Relaxed structures: I41md NbAs(001) on Pnma NiSi(011)

8 cells of NbAs(001) on 3 of NiSi(011), with [1-10] along [100]; the film is strained by +4.6% and −0.4% in the plane and −1.7% along its normal. The learned potential PET-MAD placed the film on the substrate, for up to three pairs of terminations. DFT then relaxed up to 6 Å on each side of the interface, with the rest of the substrate held and the rest of the film rigid, and the same atoms of each slab alone.

The interface (32 As, 32 Nb, 60 Ni and 60 Si atoms), relaxed in r2SCAN+rVV10:
184
Lattice="5.109 0 0 0 19.4581 0 0 0 38.4" pbc="T T F"
Si 0.875 1.439 7.109
Si 1.681 4.678 7.101
Si 0.875 7.925 7.109
Si 1.681 11.164 7.101
Si 0.875 14.411 7.109
Si 1.681 17.65 7.101
Ni 2.554 0.145 7.833
Ni 5.108 3.39 7.832
Ni 2.554 6.631 7.833
Ni 5.108 9.876 7.832
Ni 2.554 13.117 7.833
Ni 5.108 16.362 7.832
Ni 2.486 2.756 8.078
Ni 0.07 5.998 8.072
Ni 2.486 9.242 8.078
Ni 0.07 12.484 8.072
Ni 2.486 15.728 8.078
Ni 0.07 18.97 8.072
Si 4.177 1.446 8.754
Si 3.487 4.692 8.752
Si 4.177 7.932 8.754
Si 3.487 11.178 8.752
Si 4.177 14.418 8.754
Si 3.487 17.664 8.752
Si 0.937 2.918 9.817
Si 1.618 6.159 9.816
Si 0.937 9.404 9.817
Si 1.618 12.645 9.816
Si 0.937 15.89 9.817
Si 1.618 19.131 9.816
Ni 2.607 1.607 10.55
Ni 5.057 4.851 10.55
Ni 2.607 8.094 10.55
Ni 5.057 11.337 10.55
Ni 2.607 14.58 10.55
Ni 5.057 17.823 10.55
Ni 0.027 1.036 10.877
Ni 2.529 4.28 10.88
Ni 0.027 7.522 10.877
Ni 2.529 10.766 10.88
Ni 0.027 14.008 10.877
Ni 2.529 17.252 10.88
Si 4.188 2.966 11.661
Si 3.477 6.21 11.66
Si 4.188 9.451 11.661
Si 3.477 12.696 11.66
Si 4.188 15.938 11.661
Si 3.477 19.182 11.66
Si 1.64 1.331 12.603
Si 0.914 4.574 12.603
Si 1.64 7.817 12.603
Si 0.914 11.06 12.603
Si 1.64 14.303 12.603
Si 0.914 17.546 12.603
Ni 5.068 0.033 13.379
Ni 2.595 3.276 13.379
Ni 5.068 6.519 13.379
Ni 2.595 9.762 13.379
Ni 5.068 13.005 13.379
Ni 2.595 16.248 13.379
Ni 0.041 2.69 13.729
Ni 2.513 5.933 13.729
Ni 0.041 9.176 13.729
Ni 2.513 12.419 13.729
Ni 0.041 15.662 13.729
Ni 2.513 18.905 13.729
Si 3.469 1.392 14.505
Si 4.195 4.635 14.505
Si 3.469 7.878 14.505
Si 4.195 11.121 14.505
Si 3.469 14.364 14.505
Si 4.195 17.607 14.505
Si 0.925 6.263 15.441
Si 1.628 15.992 15.441
Si 1.622 2.982 15.493
Si 1.648 9.525 15.47
Si 0.934 12.715 15.491
Si 0.907 19.254 15.469
Ni 2.572 4.92 16.216
Ni 5.062 8.217 16.191
Ni 5.092 14.652 16.218
Ni 2.6 17.944 16.191
Ni 5.077 1.692 16.325
Ni 2.588 11.423 16.312
Ni 2.481 7.65 16.545
Ni 0.072 17.383 16.549
Ni 2.513 1.105 16.612
Ni 0.019 4.377 16.598
Ni 0.038 10.836 16.599
Ni 2.537 14.111 16.6
Si 4.162 6.348 17.216
Si 3.504 16.076 17.214
Si 3.498 3.015 17.421
Si 4.16 12.741 17.425
Si 3.5 9.547 17.464
Si 4.154 19.27 17.463
Si 1.611 4.483 18.294
Si 0.909 7.986 18.294
Si 0.944 14.2 18.288
Si 1.652 17.706 18.295
Si 0.939 1.341 18.519
Si 1.618 11.094 18.512
Ni 2.522 6.578 18.871
Ni 0.033 16.305 18.864
Ni 0.064 5.848 19.138
Ni 2.502 15.558 19.134
Ni 5.04 3.259 19.238
Ni 2.634 13.003 19.24
Ni 2.633 0.063 19.318
Ni 5.032 9.801 19.29
Ni 2.543 2.712 19.469
Ni 2.513 9.185 19.485
Ni 0.007 12.442 19.478
Ni 0.028 18.881 19.466
Si 3.33 4.852 19.911
Si 4.239 7.667 19.936
Si 4.374 14.596 19.937
Si 3.408 17.369 19.954
Si 4.148 1.405 20.376
Si 3.52 11.137 20.386
Nb 1.284 6.401 21.64
Nb 1.347 1.497 21.676
Nb 1.2 11.181 21.692
Nb 1.245 16.096 21.665
Nb 3.977 3.853 21.963
Nb 3.791 8.842 22.004
Nb 3.695 13.536 21.957
Nb 3.853 18.605 21.986
As 1.381 3.968 22.693
As 3.856 6.344 22.721
As 1.252 8.765 22.735
As 1.182 13.646 22.694
As 3.791 16.066 22.698
As 1.28 18.503 22.709
As 3.854 1.514 22.892
As 3.803 11.201 22.903
Nb 0.015 0.249 24.721
Nb 2.536 2.721 24.723
Nb 0.011 5.127 24.688
Nb 2.565 7.567 24.696
Nb 0.008 9.983 24.743
Nb 2.497 12.449 24.722
Nb 5.058 14.858 24.657
Nb 2.56 17.302 24.663
As 2.555 0.265 25.645
As 5.108 2.703 25.646
As 2.558 5.145 25.64
As 0.006 7.546 25.643
As 2.517 14.885 25.626
As 0.001 17.273 25.628
As 2.547 9.994 25.655
As 5.077 12.444 25.65
Nb 3.823 1.484 27.579
Nb 1.269 3.917 27.579
Nb 3.823 6.349 27.579
Nb 1.269 8.781 27.579
Nb 3.823 11.213 27.579
Nb 1.269 13.646 27.579
Nb 3.823 16.078 27.579
Nb 1.269 18.51 27.579
As 1.27 1.483 28.529
As 3.824 3.916 28.529
As 1.27 6.348 28.529
As 3.824 8.78 28.529
As 1.27 11.212 28.529
As 3.824 13.645 28.529
As 1.27 16.077 28.529
As 3.824 18.509 28.529
Nb 2.548 0.268 30.508
Nb 5.103 2.7 30.508
Nb 2.548 5.132 30.508
Nb 5.103 7.565 30.508
Nb 2.548 9.997 30.508
Nb 5.103 12.429 30.508
Nb 2.548 14.862 30.508
Nb 5.103 17.294 30.508
As 5.101 0.267 31.422
As 2.547 2.699 31.422
As 5.101 5.131 31.422
As 2.547 7.564 31.422
As 5.101 9.996 31.422
As 2.547 12.428 31.422
As 5.101 14.86 31.422
As 2.547 17.293 31.422

The strained slab of I41md NbAs(001) alone (32 As and 32 Nb atoms), relaxed in r2SCAN+rVV10:
64
Lattice="5.109 0 0 0 19.4581 0 0 0 22.4" pbc="T T F"
Nb 1.271 1.474 6.571
Nb 3.827 3.906 6.569
Nb 1.273 6.339 6.568
Nb 3.827 8.771 6.566
Nb 1.271 11.203 6.566
Nb 3.825 13.634 6.566
Nb 1.269 16.066 6.568
Nb 3.825 18.499 6.569
As 3.826 1.474 6.93
As 1.273 3.907 6.927
As 3.827 6.34 6.929
As 1.273 8.771 6.931
As 3.826 11.203 6.931
As 1.27 13.634 6.93
As 3.824 16.066 6.929
As 1.27 18.499 6.928
Nb 5.104 0.258 8.994
Nb 2.549 2.691 8.994
Nb 5.104 5.123 8.994
Nb 2.55 7.555 8.995
Nb 5.104 9.987 8.995
Nb 2.549 12.42 8.995
Nb 5.103 14.852 8.995
Nb 2.549 17.284 8.994
As 2.549 0.258 9.978
As 5.104 2.691 9.978
As 2.549 5.123 9.978
As 5.104 7.555 9.978
As 2.549 9.987 9.978
As 5.103 12.42 9.978
As 2.549 14.852 9.978
As 5.103 17.284 9.978
Nb 3.826 1.475 11.929
Nb 1.271 3.907 11.929
Nb 3.826 6.339 11.929
Nb 1.271 8.772 11.929
Nb 3.826 11.204 11.929
Nb 1.271 13.636 11.929
Nb 3.826 16.068 11.929
Nb 1.271 18.501 11.929
As 1.273 1.474 12.879
As 3.827 3.906 12.879
As 1.273 6.338 12.879
As 3.827 8.77 12.879
As 1.273 11.203 12.879
As 3.827 13.635 12.879
As 1.273 16.067 12.879
As 3.827 18.5 12.879
Nb 2.551 0.258 14.858
Nb 5.106 2.691 14.858
Nb 2.551 5.123 14.858
Nb 5.106 7.555 14.858
Nb 2.551 9.987 14.858
Nb 5.106 12.42 14.858
Nb 2.551 14.852 14.858
Nb 5.106 17.284 14.858
As 5.104 0.257 15.772
As 2.55 2.689 15.772
As 5.104 5.122 15.772
As 2.55 7.554 15.772
As 5.104 9.986 15.772
As 2.55 12.418 15.772
As 5.104 14.851 15.772
As 2.55 17.283 15.772
